Relaxed surfaces of MgSrZr2YN5 (R3m)

Miller indices refer to the conventional cell with roughly a = 3.3 Å, c = 41.6 Å. A slab's termination, or an adsorbate's site, needn't be the most stable one. Unless it was free, the lattice is the bulk crystal's, which may come from another functional.

A (1 0 -1 10) slab (5 Mg, 25 N, 5 Sr, 5 Y and 10 Zr atoms), relaxed in r2SCAN with the first 10 atoms held:
50
Lattice="3.3315 0 0 0 16.9028 0 0 0 25.334" pbc="T T F"
N 0 3.849 12.445
Y 1.666 8.816 12.518
Zr 1.666 5.339 12.584
N 0 10.371 12.611
Sr 1.666 1.774 12.711
N 0 6.91 12.667
Mg 1.666 11.958 12.682
N 0 13.679 12.661
Zr 1.666 15.155 12.809
N 0 16.731 12.889
Sr 1.666 15.291 7.681
N 0 0.621 7.815
Y 1.666 5.494 7.772
N 0 7.031 7.902
Zr 1.666 1.994 7.986
N 0 3.661 7.987
Mg 1.666 8.791 8.104
N 0 10.433 8.112
N 0 13.439 8.181
Zr 1.666 11.826 8.259
N 1.666 2.193 10.072
Zr 0 3.723 10.189
Y 0 7.163 10.154
Sr 0 0.086 10.294
N 1.666 5.269 10.251
N 1.666 8.708 10.288
N 1.666 12.033 10.323
Mg 0 10.325 10.367
Zr 0 13.596 10.394
N 1.666 15.077 10.471
N 1.666 5.479 14.826
Y 0 10.493 14.91
Zr 0 6.905 15.011
N 1.666 12.026 15.046
N 1.666 15.313 14.995
Sr 0 3.477 15.098
N 1.666 8.546 15.077
Mg 0 13.557 15.07
Zr 0 16.756 15.151
N 1.666 1.479 15.261
N 0 7.084 17.172
Zr 1.666 8.663 17.157
Mg 1.666 15.127 17.242
N 0 0.046 17.292
N 0 10.094 17.31
N 0 13.655 17.311
Zr 1.666 1.552 17.355
Y 1.666 12.136 17.359
N 0 3.07 17.541
Sr 1.666 5.101 17.763

A (11-20) slab (7 Mg, 35 N, 7 Sr, 7 Y and 14 Zr atoms), relaxed in r2SCAN:
70
Lattice="5.7703 0 0 1.9234 13.9003 0 0 0 25.3944" pbc="T T F"
Sr 1.831 5.419 7.313
Y 4.065 11.551 7.615
N 5.511 3.675 7.741
N 4.021 7.373 7.737
N 1.807 9.635 7.82
N 5.865 12.681 7.803
Zr 5.809 8.503 7.92
N 1.912 1.351 7.959
Zr 3.74 2.468 7.954
Mg 5.739 0.01 8.128
Zr 2.925 8.473 9.147
Zr 0.879 2.624 9.231
N 2.764 3.857 9.163
Sr 4.752 5.507 9.203
N 6.746 7.265 9.273
N 4.853 9.79 9.257
Y 6.83 11.313 9.278
N 3.022 12.546 9.252
N 4.716 1.396 9.426
Mg 4.82 13.883 9.41
Sr 1.913 5.517 10.944
N 5.686 3.811 11.048
N 3.909 7.352 11.048
Y 3.902 11.364 11.009
N 5.815 12.588 11.037
N 1.898 1.432 11.092
Zr 3.834 2.542 11.123
Zr 5.793 8.457 11.096
N 1.947 9.722 11.06
Mg 7.692 13.897 11.157
N 4.747 1.405 12.697
Zr 0.978 2.599 12.697
N 2.856 3.802 12.697
Sr 4.79 5.508 12.697
N 6.73 7.336 12.697
Zr 2.921 8.489 12.697
N 4.868 9.712 12.697
Y 6.781 11.342 12.697
N 2.931 12.609 12.697
Mg 4.781 13.863 12.697
Mg 7.692 13.897 14.237
N 1.898 1.432 14.302
Zr 3.834 2.542 14.271
N 5.686 3.811 14.346
N 3.909 7.352 14.346
Zr 5.793 8.457 14.299
N 1.947 9.722 14.334
Y 3.902 11.364 14.386
N 5.815 12.588 14.357
Sr 1.913 5.517 14.45
N 4.716 1.396 15.968
Mg 4.82 13.883 15.985
N 6.746 7.265 16.122
N 4.853 9.79 16.137
Y 6.83 11.313 16.116
N 3.022 12.546 16.142
Zr 0.879 2.624 16.163
N 2.764 3.857 16.232
Sr 4.752 5.507 16.191
Zr 2.925 8.473 16.247
Mg 5.739 0.01 17.266
N 1.912 1.351 17.436
Zr 3.74 2.468 17.44
Zr 5.809 8.503 17.474
N 1.807 9.635 17.574
N 5.865 12.681 17.591
N 5.511 3.675 17.653
N 4.021 7.373 17.657
Y 4.065 11.551 17.779
Sr 1.831 5.419 18.081

A (10-17) slab (4 Mg, 20 N, 4 Sr, 4 Y and 8 Zr atoms), relaxed in r2SCAN with the first 15 atoms held:
40
Lattice="3.3315 0 0 -1.6657 15.4446 0 0 0 25.7308" pbc="T T F"
N 0 7.921 10.986
Y 1.666 9.828 11.131
N 0 11.35 11.462
Mg 1.666 12.907 11.777
N 0 14.612 12.02
Zr 0 0.602 12.393
N 1.666 2.147 12.714
Sr 0 4.098 12.838
N 1.666 6.189 12.893
Zr 0 7.64 13.259
N 1.666 9.179 13.582
Y 0 11.085 13.728
N 1.666 12.608 14.059
Mg 0 14.165 14.373
N 0 0.425 14.616
N 1.665 4.066 7.779
Zr 0 5.168 8.132
N 1.666 6.883 8.503
Y 0 8.575 8.537
N 1.665 10.11 8.905
Mg 0 11.736 9.321
N 1.666 13.351 9.592
Sr 1.666 2.691 9.841
Zr 0 14.716 9.941
N 0 0.783 10.205
N 0 4.931 10.284
Zr 1.665 6.375 10.625
Zr 1.666 1.828 14.877
N 0 3.404 15.366
N 0 7.481 15.515
Sr 1.666 5.523 15.597
Zr 1.666 9.007 15.696
N -0.001 10.399 16.059
Y 1.665 12.358 16.372
N 0 13.87 16.586
Mg 1.665 15.284 16.746
N 1.666 1.623 17.118
Zr 0 2.966 17.367
N 1.666 4.495 18.06
Sr 0 5.87 19.014

A (0001) slab (2 Mg, 10 N, 2 Sr, 2 Y and 4 Zr atoms), relaxed in r2SCAN with the first 8 atoms held:
20
Lattice="3.3315 0 0 0 5.7703 0 0 0 29.3003" pbc="T T F"
N 0 0 11.948
N 1.666 2.885 11.948
Y 0 1.923 13.601
Y 1.666 4.809 13.601
N 1.666 0.962 14.827
N 0 3.847 14.827
Mg 0 0 16.091
Mg 1.666 2.885 16.091
Sr 0 0.112 8.012
N 1.666 4.883 9.489
N 0 1.861 9.659
Zr 0 3.756 10.614
Zr 1.666 0.957 10.782
N 0 1.94 17.439
N 1.666 4.76 17.543
Zr 1.666 0.964 18.575
Zr 0 3.928 18.759
N 0 0.071 19.73
N 1.666 2.774 19.925
Sr 0 1.787 21.36
